Relaxed structures from a DFT study of Pd at the Σ5 (210)[001] symmetric tilt grain boundary in fcc Cu

They can include metastable forms and reference structures, such as a clean host or a free molecule. Learned potentials proposed many of the starting structures, and made any amorphous part.

A periodic cell (Cu179Pd), relaxed in r2SCAN with the first 30 atoms held:
180
Lattice="10.727 0 0 3.5757 7.9954 0 0 0 24.6857" pbc="T T T"
Cu 2.682 3.903 0
Cu 6.257 3.903 0
Cu 9.833 3.903 0
Cu 4.47 7.901 0
Cu 8.045 7.901 0
Cu 11.621 7.901 0
Cu 4.47 2.358 1.133
Cu 8.045 2.358 1.133
Cu 11.621 2.358 1.133
Cu 6.257 6.355 1.133
Cu 9.833 6.355 1.133
Cu 13.409 6.355 1.133
Cu 2.682 0.771 1.672
Cu 6.257 0.771 1.672
Cu 9.833 0.771 1.672
Cu 4.47 4.769 1.672
Cu 8.045 4.769 1.672
Cu 11.621 4.769 1.672
Cu 2.682 0.771 23.013
Cu 6.257 0.771 23.013
Cu 9.833 0.771 23.013
Cu 4.47 4.769 23.013
Cu 8.045 4.769 23.013
Cu 11.621 4.769 23.013
Cu 4.47 2.358 23.553
Cu 8.045 2.358 23.553
Cu 11.621 2.358 23.553
Cu 6.257 6.355 23.553
Cu 9.833 6.355 23.553
Cu 13.409 6.355 23.553
Cu 2.682 3.207 2.558
Cu 6.257 3.207 2.558
Cu 9.833 3.206 2.558
Cu 4.469 7.205 2.559
Cu 8.045 7.204 2.558
Cu 11.622 7.203 2.559
Cu 0.893 1.569 3.401
Cu 4.47 1.568 3.4
Cu 8.044 1.568 3.4
Cu 2.682 5.567 3.4
Cu 6.256 5.568 3.4
Cu 9.832 5.567 3.4
Cu 4.47 3.986 4.15
Cu 8.043 3.986 4.149
Cu 11.62 3.987 4.146
Cu 6.255 7.984 4.152
Cu 9.833 7.981 4.151
Cu 13.408 7.983 4.153
Cu 2.683 2.389 4.959
Cu 6.257 2.388 4.961
Cu 9.83 2.389 4.959
Cu 4.469 6.388 4.962
Cu 8.043 6.388 4.962
Cu 11.621 6.385 4.965
Cu 0.892 0.786 5.778
Cu 4.471 0.784 5.773
Cu 8.042 0.782 5.773
Cu 2.683 4.783 5.773
Cu 6.255 4.784 5.773
Cu 9.83 4.782 5.771
Cu 4.471 3.187 6.55
Cu 8.041 3.185 6.548
Cu 11.619 3.189 6.536
Cu 6.256 7.187 6.552
Cu 9.832 7.18 6.553
Cu 13.406 7.183 6.555
Cu 2.688 1.582 7.358
Cu 6.257 1.579 7.362
Cu 9.822 1.581 7.359
Cu 4.471 5.586 7.363
Cu 8.041 5.582 7.359
Cu 11.618 5.575 7.366
Cu 2.687 3.987 8.166
Cu 6.257 3.983 8.169
Cu 9.822 3.986 8.165
Cu 4.466 7.984 8.179
Cu 8.051 7.978 8.175
Cu 11.613 7.975 8.178
Cu 4.482 2.401 8.929
Cu 8.03 2.4 8.93
Cu 11.617 2.415 8.881
Cu 6.258 6.4 8.929
Cu 9.83 6.392 8.934
Cu 13.404 6.39 8.932
Cu 2.701 0.762 9.754
Cu 6.254 0.761 9.783
Cu 9.809 0.754 9.756
Cu 4.483 4.77 9.767
Cu 8.028 4.775 9.764
Cu 11.615 4.757 9.779
Cu 2.728 3.237 10.618
Cu 9.777 3.237 10.618
Cu 4.473 7.173 10.639
Cu 6.257 3.193 10.664
Cu 8.041 7.199 10.657
Cu 11.612 7.188 10.661
Cu 4.46 1.611 11.214
Cu 8.049 1.603 11.214
Cu 2.685 5.614 11.213
Cu 6.259 5.604 11.216
Cu 9.818 5.617 11.214
Pd 0.889 1.653 11.269
Cu 6.251 0.049 12.346
Cu 4.469 4.044 12.347
Cu 8.04 4.038 12.347
Cu 2.706 0.005 12.373
Cu 9.803 0.001 12.373
Cu 11.613 4.107 12.352
Cu 4.464 1.585 13.483
Cu 8.044 1.581 13.482
Cu 2.675 5.582 13.486
Cu 6.262 5.578 13.484
Cu 9.824 5.579 13.484
Cu 0.889 1.557 13.605
Cu 2.673 3.171 14.028
Cu 6.256 3.168 14.021
Cu 9.831 3.17 14.03
Cu 4.469 7.151 14.043
Cu 8.051 7.167 14.036
Cu 11.604 7.162 14.033
Cu 2.701 0.731 14.938
Cu 6.254 0.739 14.916
Cu 9.807 0.728 14.938
Cu 4.467 4.731 14.911
Cu 8.043 4.73 14.917
Cu 11.614 4.732 14.921
Cu 4.47 2.378 15.757
Cu 8.039 2.376 15.758
Cu 11.617 2.388 15.807
Cu 6.258 6.37 15.758
Cu 9.828 6.371 15.759
Cu 13.403 6.37 15.76
Cu 2.684 3.96 16.514
Cu 6.254 3.958 16.509
Cu 9.825 3.959 16.518
Cu 4.467 7.958 16.509
Cu 8.05 7.955 16.518
Cu 11.609 7.952 16.517
Cu 2.687 1.563 17.332
Cu 6.255 1.562 17.324
Cu 9.823 1.561 17.332
Cu 4.469 5.561 17.319
Cu 8.041 5.558 17.323
Cu 11.618 5.556 17.324
Cu 4.47 3.17 18.137
Cu 8.04 3.168 18.138
Cu 6.256 7.167 18.135
Cu 9.831 7.163 18.139
Cu 13.406 7.166 18.135
Cu 11.619 3.173 18.153
Cu 0.892 0.768 18.909
Cu 4.47 0.767 18.914
Cu 8.041 0.766 18.914
Cu 2.683 4.767 18.912
Cu 6.255 4.767 18.91
Cu 9.829 4.766 18.914
Cu 2.683 2.376 19.727
Cu 6.256 2.376 19.726
Cu 9.83 2.375 19.727
Cu 4.469 6.374 19.723
Cu 8.043 6.373 19.724
Cu 11.62 6.372 19.725
Cu 4.47 3.977 20.535
Cu 8.043 3.976 20.536
Cu 11.621 3.978 20.54
Cu 6.256 7.974 20.534
Cu 9.832 7.973 20.536
Cu 13.408 7.973 20.534
Cu 0.893 1.56 21.286
Cu 4.47 1.56 21.287
Cu 8.045 1.56 21.287
Cu 2.683 5.559 21.287
Cu 6.257 5.559 21.286
Cu 9.832 5.558 21.287
Cu 2.682 3.202 22.127
Cu 6.257 3.203 22.127
Cu 9.832 3.202 22.127
Cu 4.47 7.2 22.126
Cu 8.045 7.199 22.126
Cu 11.621 7.199 22.127

A slab (Cu179Pd), relaxed in r2SCAN with the first 30 atoms held:
180
Lattice="10.727 0 0 3.5757 7.9954 0 0 0 36.25" pbc="T T F"
Cu 2.678 0.809 16.051
Cu 6.254 0.809 16.051
Cu 9.829 0.809 16.051
Cu 4.466 4.806 16.051
Cu 8.042 4.806 16.051
Cu 11.617 4.806 16.051
Cu 4.466 2.399 16.594
Cu 8.042 2.399 16.594
Cu 11.617 2.399 16.594
Cu 6.254 6.396 16.594
Cu 9.829 6.396 16.594
Cu 13.405 6.396 16.594
Cu 2.678 3.949 17.728
Cu 6.254 3.949 17.728
Cu 9.829 3.949 17.728
Cu 4.466 7.947 17.728
Cu 8.042 7.947 17.728
Cu 11.617 7.947 17.728
Cu 4.466 2.401 18.861
Cu 8.042 2.401 18.861
Cu 11.617 2.401 18.861
Cu 6.254 6.399 18.861
Cu 9.829 6.399 18.861
Cu 13.405 6.399 18.861
Cu 2.678 0.811 19.405
Cu 6.254 0.811 19.405
Cu 9.829 0.811 19.405
Cu 4.466 4.809 19.405
Cu 8.042 4.809 19.405
Cu 11.617 4.809 19.405
Cu 0.887 1.621 6.49
Cu 4.463 1.621 6.489
Cu 8.038 1.621 6.49
Cu 2.675 5.619 6.49
Cu 6.251 5.619 6.489
Cu 9.826 5.619 6.49
Cu 2.675 3.202 7.163
Cu 6.25 3.202 7.163
Cu 9.826 3.202 7.163
Cu 4.463 7.2 7.163
Cu 8.038 7.2 7.163
Cu 11.614 7.2 7.163
Cu 2.675 0.787 7.912
Cu 6.25 0.787 7.912
Cu 9.826 0.787 7.912
Cu 4.463 4.784 7.912
Cu 8.038 4.784 7.912
Cu 11.614 4.784 7.912
Cu 4.463 2.421 8.767
Cu 8.039 2.421 8.767
Cu 11.615 2.421 8.767
Cu 6.251 6.418 8.767
Cu 9.826 6.418 8.767
Cu 13.402 6.419 8.767
Cu 0.888 0.016 9.56
Cu 4.463 0.016 9.56
Cu 8.039 0.017 9.56
Cu 2.676 4.014 9.56
Cu 6.251 4.014 9.56
Cu 9.827 4.014 9.56
Cu 2.677 1.606 10.35
Cu 6.252 1.606 10.35
Cu 9.828 1.606 10.35
Cu 4.465 5.603 10.35
Cu 8.04 5.603 10.35
Cu 11.616 5.604 10.35
Cu 4.465 3.205 11.158
Cu 8.041 3.205 11.157
Cu 11.616 3.205 11.157
Cu 6.253 7.203 11.158
Cu 9.828 7.203 11.158
Cu 13.404 7.203 11.158
Cu 0.889 0.811 11.952
Cu 4.465 0.811 11.952
Cu 8.04 0.811 11.952
Cu 2.677 4.809 11.952
Cu 6.253 4.808 11.952
Cu 9.828 4.808 11.952
Cu 2.677 2.417 12.756
Cu 6.253 2.417 12.756
Cu 9.828 2.416 12.756
Cu 4.465 6.414 12.756
Cu 8.04 6.414 12.756
Cu 11.616 6.414 12.757
Cu 2.677 0.017 13.564
Cu 6.253 0.017 13.564
Cu 9.828 0.017 13.564
Cu 4.465 4.015 13.564
Cu 8.04 4.015 13.564
Cu 11.616 4.015 13.564
Cu 0.889 1.601 14.327
Cu 4.465 1.601 14.327
Cu 8.041 1.601 14.326
Cu 2.677 5.599 14.327
Cu 6.253 5.599 14.327
Cu 9.829 5.599 14.326
Cu 2.678 3.24 15.162
Cu 6.254 3.24 15.162
Cu 9.83 3.241 15.162
Cu 4.466 7.238 15.162
Cu 8.042 7.238 15.162
Cu 11.617 7.238 15.162
Cu 2.678 3.24 20.294
Cu 6.255 3.241 20.294
Cu 9.829 3.24 20.295
Cu 4.465 7.238 20.293
Cu 8.042 7.238 20.295
Cu 11.617 7.238 20.295
Cu 0.888 1.6 21.131
Cu 4.466 1.602 21.133
Cu 8.041 1.601 21.133
Cu 2.675 5.599 21.132
Cu 6.255 5.6 21.133
Cu 9.828 5.599 21.134
Cu 2.677 0.019 21.884
Cu 6.254 0.018 21.887
Cu 9.826 0.017 21.885
Cu 4.464 4.017 21.884
Cu 8.042 4.015 21.887
Cu 11.613 4.014 21.886
Cu 2.674 2.418 22.701
Cu 6.254 2.418 22.702
Cu 9.826 2.415 22.705
Cu 4.462 6.415 22.7
Cu 8.043 6.414 22.704
Cu 11.613 6.413 22.704
Cu 0.886 0.81 23.506
Cu 4.466 0.81 23.505
Cu 8.038 0.809 23.51
Cu 2.671 4.808 23.506
Cu 6.255 4.808 23.505
Cu 9.828 4.803 23.514
Cu 4.463 3.212 24.286
Cu 8.041 3.208 24.298
Cu 11.612 3.206 24.296
Cu 6.253 7.207 24.285
Cu 9.828 7.205 24.295
Cu 13.399 7.209 24.291
Cu 2.68 1.606 25.099
Cu 6.248 1.606 25.103
Cu 9.824 1.606 25.111
Cu 4.462 5.607 25.093
Cu 8.043 5.601 25.108
Cu 11.61 5.602 25.109
Cu 0.89 0.006 25.897
Cu 2.674 4.006 25.898
Cu 6.247 4.005 25.899
Cu 9.827 3.998 25.919
Cu 8.04 7.995 25.899
Cu 11.606 7.994 25.91
Cu 4.46 2.421 26.688
Cu 8.015 2.406 26.699
Cu 11.633 2.408 26.696
Cu 6.246 6.418 26.684
Cu 9.825 6.408 26.709
Cu 13.401 6.418 26.69
Cu 2.691 0.821 27.488
Cu 6.231 0.814 27.493
Cu 9.821 0.797 27.481
Cu 4.459 4.835 27.481
Cu 8.017 4.825 27.503
Cu 11.631 4.839 27.508
Cu 2.692 3.215 28.327
Cu 6.224 3.199 28.333
Cu 4.471 7.22 28.337
Cu 8.03 7.178 28.336
Cu 11.606 7.195 28.37
Pd 9.827 3.167 28.464
Cu 0.979 1.604 29.127
Cu 4.452 1.616 29.092
Cu 7.951 1.593 29.126
Cu 6.213 5.625 29.085
Cu 9.818 5.629 29.133
Cu 2.712 5.66 29.096
Cu 2.706 0.007 29.786
Cu 6.203 0.017 29.787
Cu 9.834 0.092 29.766
Cu 4.454 4.034 29.778
Cu 7.923 4.07 29.827
Cu 11.729 4.088 29.827

A slab (Cu180Pd), relaxed in r2SCAN with the first 30 atoms held:
181
Lattice="10.727 0 0 3.5757 7.9954 0 0 0 36.25" pbc="T T F"
Cu 2.678 0.809 16.051
Cu 6.254 0.809 16.051
Cu 9.829 0.809 16.051
Cu 4.466 4.806 16.051
Cu 8.042 4.806 16.051
Cu 11.617 4.806 16.051
Cu 4.466 2.399 16.594
Cu 8.042 2.399 16.594
Cu 11.617 2.399 16.594
Cu 6.254 6.396 16.594
Cu 9.829 6.396 16.594
Cu 13.405 6.396 16.594
Cu 2.678 3.949 17.728
Cu 6.254 3.949 17.728
Cu 9.829 3.949 17.728
Cu 4.466 7.947 17.728
Cu 8.042 7.947 17.728
Cu 11.617 7.947 17.728
Cu 4.466 2.401 18.861
Cu 8.042 2.401 18.861
Cu 11.617 2.401 18.861
Cu 6.254 6.399 18.861
Cu 9.829 6.399 18.861
Cu 13.405 6.399 18.861
Cu 2.678 0.811 19.405
Cu 6.254 0.811 19.405
Cu 9.829 0.811 19.405
Cu 4.466 4.809 19.405
Cu 8.042 4.809 19.405
Cu 11.617 4.809 19.405
Cu 0.887 1.619 6.49
Cu 4.463 1.619 6.489
Cu 8.038 1.619 6.49
Cu 2.675 5.617 6.49
Cu 6.251 5.616 6.489
Cu 9.826 5.617 6.49
Cu 2.675 3.201 7.163
Cu 6.251 3.2 7.163
Cu 9.826 3.2 7.164
Cu 4.463 7.198 7.163
Cu 8.038 7.198 7.163
Cu 11.614 7.198 7.164
Cu 2.675 0.785 7.912
Cu 6.251 0.785 7.912
Cu 9.826 0.785 7.912
Cu 4.463 4.783 7.911
Cu 8.038 4.783 7.912
Cu 11.614 4.783 7.912
Cu 4.463 2.419 8.767
Cu 8.039 2.419 8.767
Cu 11.615 2.419 8.767
Cu 6.251 6.417 8.766
Cu 9.826 6.417 8.767
Cu 13.402 6.417 8.767
Cu 0.888 0.015 9.559
Cu 4.464 0.015 9.56
Cu 8.039 0.015 9.56
Cu 2.676 4.013 9.56
Cu 6.251 4.012 9.56
Cu 9.827 4.013 9.56
Cu 4.465 5.602 10.35
Cu 2.677 1.604 10.35
Cu 6.252 1.604 10.35
Cu 9.828 1.604 10.35
Cu 8.04 5.602 10.35
Cu 11.616 5.602 10.351
Cu 4.465 3.204 11.158
Cu 8.04 3.204 11.158
Cu 11.617 3.204 11.158
Cu 6.253 7.202 11.157
Cu 9.829 7.201 11.158
Cu 13.404 7.202 11.157
Cu 0.889 0.81 11.952
Cu 4.465 0.81 11.953
Cu 8.04 0.81 11.952
Cu 2.677 4.807 11.952
Cu 6.252 4.807 11.952
Cu 9.828 4.807 11.952
Cu 2.677 2.415 12.757
Cu 6.253 2.415 12.756
Cu 9.828 2.415 12.756
Cu 4.465 6.413 12.756
Cu 8.04 6.413 12.756
Cu 11.616 6.413 12.757
Cu 2.677 0.016 13.564
Cu 6.253 0.016 13.564
Cu 9.828 0.016 13.564
Cu 4.465 4.014 13.565
Cu 8.04 4.014 13.564
Cu 11.616 4.014 13.564
Cu 0.889 1.601 14.326
Cu 4.465 1.601 14.327
Cu 8.04 1.601 14.327
Cu 2.677 5.598 14.327
Cu 6.253 5.599 14.327
Cu 9.828 5.599 14.327
Cu 2.678 3.24 15.162
Cu 6.254 3.24 15.161
Cu 9.829 3.24 15.161
Cu 4.466 7.238 15.162
Cu 8.041 7.238 15.162
Cu 11.617 7.238 15.162
Cu 2.679 3.242 20.293
Cu 6.253 3.241 20.293
Cu 9.829 3.24 20.294
Cu 4.466 7.24 20.294
Cu 8.042 7.24 20.293
Cu 11.617 7.239 20.294
Cu 0.89 1.602 21.133
Cu 4.466 1.602 21.134
Cu 8.04 1.603 21.134
Cu 2.677 5.601 21.132
Cu 6.254 5.6 21.134
Cu 9.828 5.6 21.131
Cu 2.677 0.02 21.888
Cu 6.252 0.02 21.889
Cu 9.828 0.021 21.886
Cu 4.465 4.018 21.885
Cu 8.04 4.017 21.884
Cu 11.615 4.017 21.883
Cu 2.677 2.419 22.702
Cu 6.251 2.418 22.706
Cu 9.827 2.418 22.703
Cu 4.465 6.417 22.698
Cu 8.041 6.418 22.701
Cu 11.613 6.418 22.701
Cu 0.888 0.81 23.509
Cu 4.464 0.812 23.512
Cu 8.038 0.813 23.51
Cu 2.673 4.811 23.505
Cu 6.253 4.81 23.509
Cu 9.828 4.811 23.504
Cu 4.462 3.213 24.291
Cu 8.041 3.213 24.291
Cu 11.615 3.212 24.289
Cu 6.252 7.208 24.295
Cu 9.827 7.212 24.298
Cu 13.402 7.211 24.289
Cu 2.675 1.608 25.105
Cu 6.251 1.608 25.115
Cu 9.827 1.609 25.105
Cu 4.462 5.611 25.095
Cu 8.042 5.611 25.1
Cu 11.612 5.612 25.103
Cu 0.888 0.004 25.907
Cu 4.46 0.006 25.911
Cu 8.038 0.01 25.908
Cu 2.67 4.008 25.896
Cu 6.251 4.008 25.898
Cu 9.83 4.009 25.899
Cu 4.453 2.417 26.694
Cu 8.044 2.418 26.696
Cu 11.613 2.418 26.689
Cu 6.248 6.411 26.704
Cu 9.827 6.422 26.704
Cu 13.399 6.419 26.691
Cu 2.67 0.821 27.497
Cu 6.247 0.815 27.511
Cu 9.829 0.823 27.497
Cu 4.449 4.827 27.481
Cu 8.048 4.828 27.485
Cu 11.613 4.824 27.489
Cu 2.666 3.196 28.334
Cu 6.247 3.231 28.266
Cu 9.832 3.194 28.335
Cu 4.462 7.182 28.348
Cu 8.027 7.184 28.342
Cu 11.62 7.191 28.336
Cu 0.886 1.607 29.089
Cu 4.419 1.618 29.116
Cu 8.078 1.618 29.118
Cu 2.675 5.605 29.087
Cu 6.246 5.603 29.113
Cu 9.825 5.586 29.091
Cu 2.66 0.015 29.783
Cu 9.837 0.012 29.781
Cu 4.453 4.024 29.789
Cu 8.039 4.021 29.791
Cu 11.618 4.024 29.77
Pd 6.249 0.023 29.962
Cu 6.246 2.513 30.527

A slab (Cu179Pd), relaxed in r2SCAN with the first 30 atoms held:
180
Lattice="10.727 0 0 3.5757 7.9954 0 0 0 36.25" pbc="T T F"
Cu 2.678 0.809 16.051
Cu 6.254 0.809 16.051
Cu 9.829 0.809 16.051
Cu 4.466 4.806 16.051
Cu 8.042 4.806 16.051
Cu 11.617 4.806 16.051
Cu 4.466 2.399 16.594
Cu 8.042 2.399 16.594
Cu 11.617 2.399 16.594
Cu 6.254 6.396 16.594
Cu 9.829 6.396 16.594
Cu 13.405 6.396 16.594
Cu 2.678 3.949 17.728
Cu 6.254 3.949 17.728
Cu 9.829 3.949 17.728
Cu 4.466 7.947 17.728
Cu 8.042 7.947 17.728
Cu 11.617 7.947 17.728
Cu 4.466 2.401 18.861
Cu 8.042 2.401 18.861
Cu 11.617 2.401 18.861
Cu 6.254 6.399 18.861
Cu 9.829 6.399 18.861
Cu 13.405 6.399 18.861
Cu 2.678 0.811 19.405
Cu 6.254 0.811 19.405
Cu 9.829 0.811 19.405
Cu 4.466 4.809 19.405
Cu 8.042 4.809 19.405
Cu 11.617 4.809 19.405
Cu 0.953 1.564 6.455
Cu 4.454 1.63 6.488
Cu 7.978 1.562 6.456
Cu 2.69 5.628 6.489
Cu 6.242 5.614 6.486
Cu 9.817 5.709 6.477
Pd 9.827 3.221 7.011
Cu 2.668 3.21 7.162
Cu 6.255 3.201 7.163
Cu 4.479 7.19 7.172
Cu 8.012 7.216 7.166
Cu 11.622 7.201 7.172
Cu 2.682 0.792 7.933
Cu 6.234 0.778 7.916
Cu 9.834 0.768 7.894
Cu 4.464 4.777 7.916
Cu 8.018 4.819 7.927
Cu 11.632 4.821 7.925
Cu 8.039 2.414 8.747
Cu 11.613 2.419 8.75
Cu 4.463 2.422 8.77
Cu 6.246 6.418 8.778
Cu 9.82 6.422 8.776
Cu 13.411 6.419 8.775
Cu 9.826 4.015 9.543
Cu 0.886 0.02 9.564
Cu 4.46 0.017 9.571
Cu 8.043 0.018 9.559
Cu 2.674 4.013 9.562
Cu 6.252 4.012 9.561
Cu 6.257 1.607 10.345
Cu 9.827 1.605 10.343
Cu 2.671 1.61 10.353
Cu 4.465 5.602 10.357
Cu 8.039 5.605 10.359
Cu 11.614 5.606 10.355
Cu 8.044 3.203 11.149
Cu 4.465 3.205 11.16
Cu 11.611 3.204 11.15
Cu 6.25 7.205 11.165
Cu 9.829 7.207 11.162
Cu 13.404 7.205 11.161
Cu 9.829 4.807 11.944
Cu 0.886 0.813 11.954
Cu 4.465 0.815 11.954
Cu 8.043 0.812 11.951
Cu 2.675 4.808 11.952
Cu 6.254 4.807 11.954
Cu 2.674 2.418 12.758
Cu 6.255 2.417 12.755
Cu 9.828 2.417 12.755
Cu 4.464 6.414 12.76
Cu 8.042 6.417 12.759
Cu 11.616 6.415 12.759
Cu 2.676 0.02 13.566
Cu 6.254 0.019 13.565
Cu 9.828 0.017 13.567
Cu 4.465 4.015 13.564
Cu 8.042 4.015 13.561
Cu 11.615 4.015 13.562
Cu 0.888 1.602 14.328
Cu 4.466 1.603 14.328
Cu 8.041 1.603 14.327
Cu 2.676 5.599 14.327
Cu 6.254 5.6 14.327
Cu 9.828 5.6 14.324
Cu 2.678 3.241 15.163
Cu 6.255 3.241 15.161
Cu 9.829 3.241 15.162
Cu 4.466 7.239 15.164
Cu 8.042 7.24 15.163
Cu 11.617 7.239 15.164
Cu 2.678 3.24 20.294
Cu 6.254 3.24 20.294
Cu 9.83 3.24 20.294
Cu 4.466 7.238 20.294
Cu 8.042 7.238 20.294
Cu 11.617 7.238 20.295
Cu 0.89 1.601 21.133
Cu 4.465 1.601 21.133
Cu 8.041 1.601 21.133
Cu 2.678 5.599 21.133
Cu 6.253 5.599 21.133
Cu 9.829 5.599 21.133
Cu 2.677 0.018 21.886
Cu 6.252 0.018 21.886
Cu 9.828 0.018 21.886
Cu 4.464 4.015 21.886
Cu 8.04 4.015 21.885
Cu 11.616 4.015 21.886
Cu 2.676 2.417 22.703
Cu 6.251 2.417 22.703
Cu 9.827 2.417 22.703
Cu 4.464 6.415 22.703
Cu 8.039 6.415 22.703
Cu 11.615 6.414 22.703
Cu 0.888 0.81 23.507
Cu 4.463 0.81 23.507
Cu 8.039 0.81 23.507
Cu 2.676 4.807 23.507
Cu 6.251 4.807 23.507
Cu 9.827 4.807 23.507
Cu 4.464 3.21 24.292
Cu 8.039 3.21 24.292
Cu 11.615 3.21 24.292
Cu 6.251 7.208 24.292
Cu 9.827 7.208 24.292
Cu 13.403 7.208 24.292
Cu 2.675 1.607 25.104
Cu 6.251 1.607 25.103
Cu 9.826 1.607 25.103
Cu 4.463 5.604 25.104
Cu 8.039 5.604 25.104
Cu 11.614 5.604 25.104
Cu 0.887 0.004 25.905
Cu 4.462 0.004 25.905
Cu 8.038 0.004 25.905
Cu 2.674 4.001 25.905
Cu 6.25 4.002 25.905
Cu 9.826 4.002 25.905
Cu 4.461 2.416 26.695
Cu 8.037 2.416 26.694
Cu 11.613 2.416 26.694
Cu 6.249 6.414 26.695
Cu 9.825 6.414 26.695
Cu 13.4 6.414 26.695
Cu 2.673 0.821 27.49
Cu 6.249 0.821 27.49
Cu 9.824 0.821 27.49
Cu 4.461 4.818 27.49
Cu 8.037 4.818 27.49
Cu 11.612 4.818 27.49
Cu 2.672 3.186 28.344
Cu 6.248 3.186 28.344
Cu 9.824 3.186 28.344
Cu 4.46 7.184 28.344
Cu 8.036 7.184 28.344
Cu 11.612 7.184 28.344
Cu 0.885 1.605 29.09
Cu 4.46 1.605 29.09
Cu 8.036 1.605 29.09
Cu 2.673 5.602 29.09
Cu 6.248 5.602 29.09
Cu 9.824 5.602 29.09
Cu 2.672 0.023 29.768
Cu 6.248 0.023 29.768
Cu 9.824 0.023 29.768
Cu 4.46 4.021 29.768
Cu 8.036 4.021 29.768
Cu 11.612 4.021 29.768
